Relaxed crystal structures

Sr2Sc2O5 (C2/m), relaxed in r2SCAN+rVV10:
{"group": "C2/m", "cell": {"a": 11.398, "b": 4.149, "c": 6.098, "beta": 115.34}, "sites": [["Sr", "4i", 0.3862, 0, 0.6909], ["Sc", "4i", 0.1407, 0, 0.8611], ["O", "2a", 0, 0, 0], ["O", "4i", 0.1458, 0, 0.5456], ["O", "4i", 0.3401, 0, 0.0754]]}

KSr2TaO5 (Immm), relaxed in r2SCAN+rVV10:
{"group": "Immm", "cell": {"a": 3.981, "b": 6.155, "c": 11.505}, "sites": [["K", "2a", 0, 0, 0], ["Sr", "4j", 0.5, 0, 0.2767], ["Ta", "2c", 0.5, 0.5, 0], ["O", "2d", 0.5, 0, 0.5], ["O", "8l", 0, 0.219, 0.372]]}

Sr3CaTi4O12 (C2), relaxed in r2SCAN+rVV10:
{"group": "C2", "cell": {"a": 9.48, "b": 5.505, "c": 9.468, "beta": 109.3}, "sites": [["Sr", "2a", 0, 0, 0], ["Sr", "4c", 0.25, 1.0024, 0.7499], ["Ca", "2b", 0, 0.493, 0.5], ["Ti", "4c", 0.125, 0.4981, 0.8731], ["Ti", "4c", 0.1258, 0.9966, 0.3765], ["O", "2a", 0, 0.4661, 0], ["O", "2b", 0, 0.9381, 0.5], ["O", "4c", 0.0134, 0.255, 0.7363], ["O", "4c", 0.0135, 0.7534, 0.2414], ["O", "4c", 0.2266, 0.2703, 0.5088], ["O", "4c", 0.2395, 0.7594, 0.0084], ["O", "4c", 0.2498, 0.548, 0.7486]]}

Sr2GaTaO6 (I4/m), relaxed in r2SCAN+rVV10:
{"group": "I4/m", "cell": {"a": 5.548, "c": 7.919}, "sites": [["Sr", "4d", 0, 0.5, 0.25], ["Ga", "2a", 0, 0, 0], ["Ta", "2b", 0, 0, 0.5], ["O", "4e", 0, 0, 0.2503], ["O", "8h", 0.2201, 0.2798, 0]]}
